Relaxed surfaces of Mg5SSe4 (Cmc21)

Miller indices refer to the conventional cell with roughly a = 4.2 Å, b = 36.4 Å, c = 6.8 Å. A slab's termination, or an adsorbate's site, needn't be the most stable one. Unless it was free, the lattice is the bulk crystal's, which may come from another functional.

A (010) slab (10 Mg, 2 S and 8 Se atoms), relaxed in r2SCAN:
20
Lattice="4.182 0 0 0 6.7401 0 0 0 30.0817" pbc="T T F"
Se 0 4.095 6.997
Mg 0 6.436 7.751
Mg 2.091 3.33 8.215
S 2.091 0.802 8.4
Se 2.091 4.243 10.689
Mg 2.091 0.078 10.769
Mg 0 3.475 11.949
Se 0 0.893 11.989
Mg 0 0.084 14.434
Se 0 4.256 14.403
Mg 2.091 3.454 15.647
Se 2.091 0.886 15.679
Mg 2.091 0.105 18.133
Se 2.091 4.263 18.093
Mg 0 3.448 19.313
Se 0 0.872 19.393
S 0 4.172 21.682
Mg 0 6.7 21.867
Mg 2.091 3.066 22.331
Se 2.091 0.725 23.085

A (150) slab (30 Mg, 6 S and 24 Se atoms), relaxed in r2SCAN:
60
Lattice="6.7401 0 0 0 20.9172 0 0 0 22.8419" pbc="T T F"
Se 0.763 16.741 6.936
Se 0.756 0.063 6.962
Se 0.762 12.496 6.951
Se 0.764 4.209 7.065
S 0.793 8.312 7.241
Mg 3.078 0.101 7.732
Mg 3.092 12.53 7.681
Mg 3.087 16.768 7.69
Mg 3.092 4.093 7.814
Mg 3.056 8.322 7.755
Mg 0.132 10.397 8.242
Mg 0.122 14.624 8.187
Mg 0.117 18.852 8.19
Mg 6.733 2.11 8.258
Mg 0.144 6.291 8.384
Se 4.26 10.428 8.449
Se 4.255 14.647 8.418
Se 4.248 18.888 8.434
S 4.227 2.077 8.524
Se 4.252 6.232 8.505
Se 0.903 2.111 10.733
Se 0.908 14.634 10.705
Se 0.908 18.86 10.705
S 0.906 6.258 10.795
Se 0.909 10.424 10.757
Mg 3.497 2.032 10.907
Mg 3.37 6.255 10.946
Mg 3.482 10.442 10.934
Mg 3.479 14.647 10.899
Mg 3.486 18.903 10.922
Mg 0 0.016 11.896
Mg 0.127 4.239 11.935
Mg 0.116 8.285 11.92
Mg 0.109 12.541 11.943
Mg 0.112 16.747 11.908
S 4.276 0.013 12.047
Se 4.273 4.16 12.109
Se 4.278 8.328 12.137
Se 4.278 12.555 12.137
Se 4.279 16.765 12.085
Se 0.882 0.038 14.337
S 0.857 4.194 14.318
Se 0.878 8.3 14.408
Se 0.885 12.541 14.424
Se 0.89 16.76 14.393
Mg 3.514 20.897 14.458
Mg 3.363 4.161 14.584
Mg 3.502 16.791 14.6
Mg 3.487 8.336 14.652
Mg 3.492 12.564 14.655
Mg 6.462 2.178 15.028
Mg 6.448 6.17 15.11
Mg 6.426 18.866 15.087
Mg 6.457 10.42 15.152
Mg 6.462 14.658 15.161
S 4.163 18.876 15.601
Se 4.134 2.062 15.777
Se 4.126 6.208 15.88
Se 4.133 10.447 15.906
Se 4.132 14.692 15.891

A (110) slab (30 Mg, 6 S and 24 Se atoms), relaxed in r2SCAN:
60
Lattice="6.7401 0 0 0 18.2371 0 0 0 26.2412" pbc="T T F"
S 0.803 2.785 7.225
Se 4.157 5.364 7.23
Mg 3.086 3.155 7.638
Mg 6.513 4.82 7.799
Se 0.797 10.048 7.791
Se 4.169 12.733 8.137
Mg 3.16 10.474 8.424
Mg 6.537 12.164 8.639
Se 0.795 17.188 8.701
Mg 0.15 1.379 9.081
Se 4.248 1.433 9.126
Mg 3.149 17.404 9.379
Mg 3.45 6.276 9.493
Se 0.861 6.208 9.631
Mg 0.084 8.665 9.798
Se 4.233 8.704 9.906
Mg 3.462 13.559 10.432
Se 0.867 13.48 10.53
Mg 6.713 15.909 10.709
S 4.236 15.861 10.879
S 0.881 2.387 11.28
Mg 3.35 2.409 11.36
Se 4.252 4.807 11.497
Mg 0.102 4.71 11.593
Se 0.874 9.598 12.097
Mg 3.451 9.617 12.192
Se 4.245 12.062 12.409
Mg 0.085 12.014 12.495
Se 0.876 16.815 12.973
Mg 3.472 16.722 13.068
Mg 0.102 1.036 13.173
Se 4.246 0.943 13.268
Mg 3.455 5.744 13.746
Se 0.875 5.695 13.832
Mg 0.081 8.14 14.049
Se 4.244 8.16 14.144
Mg 3.472 13.047 14.648
Se 0.882 12.95 14.744
Mg 6.72 15.349 14.882
S 4.251 15.371 14.961
S 0.866 1.897 15.362
Mg 3.343 1.848 15.532
Se 4.237 4.277 15.711
Mg 0.092 4.199 15.809
Se 0.863 9.054 16.335
Mg 3.454 9.093 16.443
Se 4.231 11.55 16.61
Mg 0.08 11.482 16.748
Mg 6.519 0.354 16.862
Se 0.878 16.325 17.115
Mg 3.52 16.379 17.16
Se 4.165 0.57 17.54
Mg 3.167 5.593 17.602
Mg 6.53 7.283 17.817
Se 0.799 5.024 18.104
Se 4.167 7.709 18.45
Mg 3.143 12.938 18.442
Mg 6.456 14.603 18.603
Se 0.787 12.394 19.011
S 4.173 14.973 19.016

A (100) slab (50 Mg, 10 S and 40 Se atoms), relaxed in r2SCAN:
100
Lattice="6.7401 0 0 0 36.2337 0 0 0 22.6841" pbc="T T F"
Se 4.174 4.915 6.971
Se 0.807 9.564 6.971
Se 4.175 12.287 6.984
Se 0.805 23.947 6.984
Se 4.177 26.669 6.971
Se 0.804 31.319 6.971
Se 0.811 16.826 7.059
Se 4.181 19.408 7.059
S 0.831 2.338 7.22
S 4.201 33.896 7.22
Mg 6.542 4.434 7.545
Mg 3.173 10.073 7.523
Mg 6.545 11.774 7.516
Mg 3.175 24.46 7.516
Mg 6.543 26.161 7.523
Mg 3.172 31.8 7.545
Mg 3.128 2.74 7.575
Mg 3.203 17.195 7.643
Mg 6.573 19.039 7.643
Mg 6.498 33.493 7.575
Mg 3.473 6.037 9.148
Mg 0.103 30.197 9.148
Se 0.878 5.998 9.231
Mg 0.103 8.461 9.152
Se 4.249 8.504 9.209
Se 0.883 13.306 9.228
Mg 3.484 13.388 9.17
Mg 6.728 15.726 9.19
Mg 3.358 20.507 9.19
Mg 0.113 22.845 9.17
Se 4.253 22.928 9.228
Se 0.879 27.73 9.209
Mg 3.473 27.773 9.152
Se 4.248 30.236 9.231
Se 4.255 1.215 9.263
Mg 0.123 1.259 9.258
S 4.243 15.737 9.29
S 0.873 20.497 9.29
Se 0.885 35.019 9.263
Mg 3.493 34.975 9.258
S 0.875 2.403 11.342
Mg 3.35 2.417 11.342
Mg 0.097 4.753 11.342
Se 4.241 4.844 11.342
Se 0.871 9.644 11.342
Mg 3.455 9.693 11.342
Mg 0.084 12.098 11.342
Se 4.238 12.158 11.342
Mg 3.469 16.847 11.342
Se 0.864 16.911 11.342
Se 4.234 19.323 11.342
Mg 0.099 19.387 11.342
Se 0.868 24.076 11.342
Mg 3.454 24.136 11.342
Mg 0.085 26.541 11.342
Se 4.241 26.59 11.342
Se 0.871 31.39 11.342
Mg 3.468 31.481 11.342
S 4.245 33.831 11.342
Mg 6.72 33.817 11.342
Se 4.255 1.215 13.421
Mg 0.123 1.259 13.426
S 4.243 15.737 13.394
S 0.873 20.497 13.394
Se 0.885 35.019 13.421
Mg 3.493 34.975 13.426
Se 0.878 5.998 13.453
Mg 3.473 6.037 13.536
Mg 0.103 8.461 13.532
Se 4.249 8.504 13.475
Se 0.883 13.306 13.456
Mg 3.484 13.388 13.514
Mg 6.728 15.726 13.494
Mg 3.358 20.507 13.494
Mg 0.113 22.845 13.514
Se 4.253 22.928 13.456
Se 0.879 27.73 13.475
Mg 3.473 27.773 13.532
Mg 0.103 30.197 13.536
Se 4.248 30.236 13.453
Mg 3.203 17.195 15.041
Mg 6.573 19.039 15.041
Mg 3.128 2.74 15.109
Mg 6.542 4.434 15.139
Mg 3.172 31.8 15.139
Mg 6.498 33.493 15.109
Mg 3.173 10.073 15.161
Mg 6.545 11.774 15.168
Mg 3.175 24.46 15.168
Mg 6.543 26.161 15.161
S 0.831 2.338 15.464
S 4.201 33.896 15.464
Se 0.811 16.826 15.625
Se 4.181 19.408 15.625
Se 4.174 4.915 15.713
Se 0.807 9.564 15.713
Se 4.175 12.287 15.7
Se 0.805 23.947 15.7
Se 4.177 26.669 15.713
Se 0.804 31.319 15.713

A (1 15 0) slab (50 Mg, 10 S and 40 Se atoms), relaxed in r2SCAN:
100
Lattice="6.7401 0 0 0 36.2216 0 0 0 22.8901" pbc="T T F"
Se 0.807 1.51 7.033
Se 4.176 27.67 6.973
Se 0.81 30.35 6.95
Se 4.169 35.067 7.033
Se 4.179 20.319 7.102
Se 0.81 23 7.055
S 4.2 5.945 7.347
Se 0.805 8.602 7.275
Se 4.191 13.019 7.266
S 0.834 15.53 7.42
Mg 6.554 28.14 7.509
Mg 3.184 29.889 7.51
Mg 6.571 35.492 7.499
Mg 3.182 1.052 7.62
Mg 6.555 20.797 7.634
Mg 3.186 22.541 7.607
Mg 6.471 6.418 7.767
Mg 3.162 8.019 7.801
Mg 3.142 15.209 7.78
Mg 6.56 13.448 7.904
Mg 0.107 31.46 9.124
Mg 6.728 2.481 9.238
Mg 0.103 24.134 9.215
Se 0.882 26.598 9.224
Mg 3.475 26.587 9.162
Se 4.252 31.464 9.198
Se 0.88 33.924 9.197
Mg 3.484 33.936 9.206
S 4.243 2.411 9.331
Mg 3.491 4.769 9.334
Mg 0.115 16.779 9.347
Mg 3.477 19.26 9.303
Se 4.25 24.121 9.286
Se 0.887 4.889 9.424
Mg 3.36 11.973 9.43
Se 4.258 16.802 9.41
Se 0.881 19.255 9.35
Mg 0.124 9.628 9.514
Se 4.25 9.557 9.508
S 0.875 11.99 9.548
Mg 3.471 1.171 11.318
Mg 0.09 27.819 11.335
Se 4.243 27.811 11.325
Se 0.876 30.279 11.317
Mg 3.473 30.279 11.331
S 4.235 35.034 11.313
Mg 6.71 35.073 11.302
Se 0.869 1.268 11.355
Se 0.869 22.96 11.417
Mg 3.456 22.954 11.431
Se 4.239 5.959 11.535
Mg 0.086 20.495 11.459
Se 4.239 20.488 11.474
Mg 0.101 6.055 11.572
S 0.865 8.414 11.577
Mg 3.34 8.376 11.588
Mg 0.103 13.169 11.559
Se 4.246 13.17 11.573
Se 0.873 15.637 11.565
Mg 3.46 15.629 11.555
S 4.245 31.458 13.343
Mg 3.494 33.82 13.376
Se 0.88 33.891 13.382
Se 4.257 2.338 13.466
Se 4.251 24.194 13.54
Se 0.888 26.646 13.48
Mg 3.485 26.669 13.543
Mg 6.73 31.475 13.46
Mg 0.121 2.458 13.556
S 0.873 4.816 13.559
Se 0.88 19.327 13.604
Mg 0.106 24.188 13.587
Mg 3.358 4.745 13.652
Mg 0.114 9.512 13.684
Se 4.25 9.525 13.693
Se 0.882 11.984 13.692
Se 4.252 16.85 13.666
Mg 0.105 16.862 13.728
Mg 3.473 19.314 13.675
Mg 3.477 11.988 13.766
Mg 3.19 30 14.986
Mg 3.101 0.808 15.123
Mg 6.512 28.239 15.11
Mg 6.532 35.429 15.089
Mg 6.552 6.174 15.27
Mg 6.556 20.907 15.283
Mg 3.185 22.651 15.256
Mg 3.201 7.957 15.391
Mg 6.554 13.559 15.38
Mg 3.184 15.308 15.381
S 0.83 1.281 15.543
S 4.204 27.918 15.47
Se 0.821 30.43 15.624
Se 4.175 34.846 15.615
Se 4.18 20.448 15.835
Se 0.809 23.129 15.788
Se 4.177 5.717 15.857
Se 0.799 8.381 15.857
Se 4.18 13.098 15.94
Se 0.806 15.778 15.917

A (170) slab (40 Mg, 8 S and 32 Se atoms), relaxed in r2SCAN:
80
Lattice="6.7401 0 0 0 23.2909 0 0 0 27.613" pbc="T T F"
S 0.786 20.16 7.289
Se 0.753 1.082 7.59
Mg 3.079 19.98 7.771
Se 4.16 17.764 8.069
Se 0.746 5.289 8.209
Mg 3.097 0.979 8.275
Mg 6.527 18.408 8.519
Mg 0.125 22.113 8.556
Se 4.239 22.056 8.697
Mg 3.079 5.205 8.933
Se 0.743 9.504 8.902
Mg 0.118 3.004 9.136
Se 4.241 2.986 9.306
Mg 3.073 9.423 9.647
Se 0.784 13.587 9.673
Mg 0.108 7.196 9.762
Se 4.234 7.202 9.98
Mg 3.126 13.362 10.387
Mg 6.732 11.317 10.515
Mg 3.329 17.542 10.455
S 0.849 17.598 10.564
S 4.222 11.238 10.764
Se 0.882 21.717 11.05
Mg 3.459 21.709 11.152
Mg 0.107 15.353 11.353
Se 4.241 15.35 11.457
Se 0.888 2.624 11.626
Mg 3.455 2.608 11.747
Se 4.257 19.428 12.003
Mg 0.107 19.45 12.002
Se 0.889 6.802 12.241
Mg 3.46 6.844 12.432
Se 4.273 0.348 12.63
Mg 0.111 0.357 12.552
Se 0.88 10.92 12.963
Mg 3.476 10.829 13.111
Mg 0.122 4.532 13.168
Se 4.28 4.545 13.206
S 0.885 15.014 13.712
Mg 6.724 8.642 13.767
Mg 3.354 15.012 13.846
S 4.255 8.639 13.901
Se 0.91 19.109 14.407
Mg 3.492 19.122 14.445
Mg 0.106 12.825 14.502
Se 4.25 12.734 14.65
Se 0.903 0.015 14.983
Mg 3.481 0.006 15.061
Mg 0.09 16.809 15.181
Se 4.259 16.852 15.372
Se 0.887 4.226 15.61
Mg 3.477 4.204 15.611
Mg 0.085 21.046 15.866
Se 4.258 21.029 15.987
Se 0.871 8.304 16.156
Mg 3.477 8.301 16.26
Mg 0.089 1.945 16.461
Se 4.252 1.937 16.563
S 0.852 12.416 16.849
S 4.219 6.056 17.049
Mg 3.362 12.336 17.098
Mg 6.699 6.111 17.158
Mg 6.496 10.292 17.226
Se 0.864 16.452 17.633
Se 4.154 10.066 17.94
Mg 3.478 16.458 17.851
Mg 6.443 14.23 17.966
Se 0.87 20.668 18.307
Mg 3.488 20.65 18.477
Se 4.113 14.15 18.711
Mg 6.449 18.449 18.68
Se 0.869 1.598 18.916
Mg 3.495 1.541 19.057
Mg 3.157 5.245 19.094
Mg 6.467 22.675 19.338
Se 4.116 18.365 19.404
Se 0.79 5.89 19.544
Mg 6.449 3.674 19.842
Se 4.123 22.572 20.023
S 4.156 3.494 20.324

A (130) slab (30 Mg, 6 S and 24 Se atoms), relaxed in r2SCAN:
60
Lattice="6.7401 0 0 0 19.1722 0 0 0 26.218" pbc="T T F"
Se 0.769 7.65 6.95
Mg 3.119 7.96 7.654
Se 4.158 10.213 7.821
S 0.794 3.583 8.005
Mg 6.519 9.544 8.215
Mg 3.062 3.722 8.484
Mg 0.123 5.806 8.596
Se 0.774 18.712 8.636
Se 4.244 5.936 8.736
Se 0.789 14.628 9.32
Mg 3.107 18.744 9.375
Mg 0.148 1.835 9.533
Se 4.253 1.812 9.631
Mg 3.126 14.801 10.055
Mg 3.444 10.576 10.226
Mg 0.008 16.885 10.21
Se 0.858 10.503 10.311
S 4.242 16.907 10.467
Se 0.885 6.38 11.049
Mg 0.087 12.883 11
Mg 3.461 6.403 11.172
Se 4.244 12.844 11.173
S 0.895 2.283 11.902
Mg 0.096 8.661 11.944
Se 4.257 8.732 11.873
Mg 3.36 2.289 12.019
Mg 0.111 4.509 12.617
Se 0.901 17.345 12.646
Se 4.265 4.561 12.766
Mg 3.498 17.3 12.818
Mg 0.128 0.504 13.4
Se 0.895 13.243 13.452
Se 4.271 0.459 13.572
Mg 3.481 13.295 13.601
Mg 6.73 15.515 14.199
Se 0.887 9.072 14.345
Mg 3.466 9.143 14.274
S 4.265 15.521 14.315
Se 0.874 4.96 15.045
Mg 0.091 11.4 15.046
Mg 3.457 4.921 15.218
Se 4.255 11.424 15.169
S 0.872 0.897 15.751
Se 4.228 7.301 15.907
Mg 3.378 0.919 16.008
Mg 0.074 7.228 15.992
Mg 6.496 3.002 16.163
Se 0.883 15.992 16.587
Mg 3.518 15.969 16.685
Mg 6.477 18.232 16.843
Se 4.159 3.176 16.898
Se 0.874 11.867 17.482
Mg 3.493 11.997 17.622
Se 4.144 18.264 17.582
Mg 6.432 14.082 17.734
Mg 3.149 8.26 18.003
S 4.164 14.22 18.213
Se 0.788 7.59 18.397
Mg 6.489 9.843 18.564
Se 4.139 10.154 19.268
